Relaxed structures: P42/mnm IrO2(110) on I4/mmm CaO2(001)

1 cell of IrO2(110) on 2 of CaO2(001), with [001] along [100]; the film is strained by +3.6% and +3.5% in the plane and −1.4% along its normal. The learned potential PET-MAD placed the film on the substrate, for up to three pairs of terminations. DFT then relaxed up to 6 Å on each side of the interface, with the rest of the substrate held and the rest of the film rigid, and the same atoms of each slab alone.

The interface (12 Ca, 8 Ir and 40 O atoms), relaxed in r2SCAN+rVV10:
60
Lattice="3.2731 0 0 0 6.5462 0 0 0 44.8" pbc="T T F"
O 3.271 3.264 6.54
O 3.271 6.537 6.54
Ca 1.634 1.629 7.363
Ca 1.634 4.902 7.363
O 0 3.267 8.05
O 0 6.54 8.05
O 1.622 1.641 9.902
O 1.622 4.914 9.902
Ca 3.264 0.001 10.664
Ca 3.264 3.274 10.664
O 1.637 1.637 11.4
O 1.637 4.91 11.4
O 0 0 13.213
O 0 3.273 13.213
Ca 1.637 1.637 13.965
Ca 1.637 4.91 13.965
O 0 0 14.717
O 0 3.273 14.717
O 1.637 1.637 16.53
O 1.637 4.91 16.53
Ca 0 0 17.282
Ca 0 3.273 17.282
O 1.637 1.637 18.034
O 1.637 4.91 18.034
O 0 0 19.847
O 0 3.273 19.847
Ca 1.628 1.66 20.556
Ca 1.623 4.896 20.663
O 3.255 0.044 21.338
O 3.257 3.256 21.343
O 1.671 4.869 23.153
O 1.622 1.676 23.332
Ca 3.263 0.005 23.756
Ca 3.257 3.295 24.197
O 1.6 5.028 24.633
O 1.629 1.565 24.83
O 3.246 3.679 26.515
O 1.607 5.774 27.595
Ir 3.244 0.479 27.691
O 1.608 1.716 27.66
Ir 1.609 3.736 27.655
O 3.245 3.757 28.837
O 3.244 0.424 29.594
Ir 1.608 0.452 30.763
O 1.608 2.49 30.756
Ir 3.244 3.73 30.765
O 1.608 4.965 30.774
O 3.245 0.457 31.936
O 3.244 3.725 32.706
Ir 3.245 0.455 33.892
O 1.608 1.699 33.896
Ir 1.608 3.726 33.89
O 1.609 5.755 33.896
O 3.244 3.723 35.055
O 3.245 0.46 35.826
Ir 1.61 0.462 37.049
Ir 3.245 3.735 36.959
O 1.61 2.5 37.086
O 1.61 4.971 37.089
O 3.245 0.466 38.153

The strained slab of P42/mnm IrO2(110) alone (8 Ir and 16 O atoms), relaxed in r2SCAN+rVV10:
24
Lattice="3.2731 0 0 0 6.5462 0 0 0 25.6" pbc="T T F"
O 3.243 3.725 6.989
O 1.606 1.694 8.1
Ir 1.606 3.726 8.116
O 1.606 5.759 8.101
Ir 3.243 0.453 8.197
O 3.243 3.726 9.308
O 3.242 0.445 10.089
Ir 1.606 0.449 11.249
O 1.604 2.485 11.243
Ir 3.241 3.722 11.238
O 1.604 4.958 11.244
O 3.243 0.449 12.415
O 3.242 3.717 13.185
Ir 3.243 0.447 14.371
O 1.606 1.691 14.374
Ir 1.606 3.719 14.369
O 1.607 5.747 14.375
O 3.242 3.715 15.534
O 3.243 0.452 16.304
Ir 3.243 3.728 17.438
Ir 1.608 0.454 17.527
O 1.608 2.492 17.565
O 1.608 4.963 17.567
O 3.243 0.458 18.632
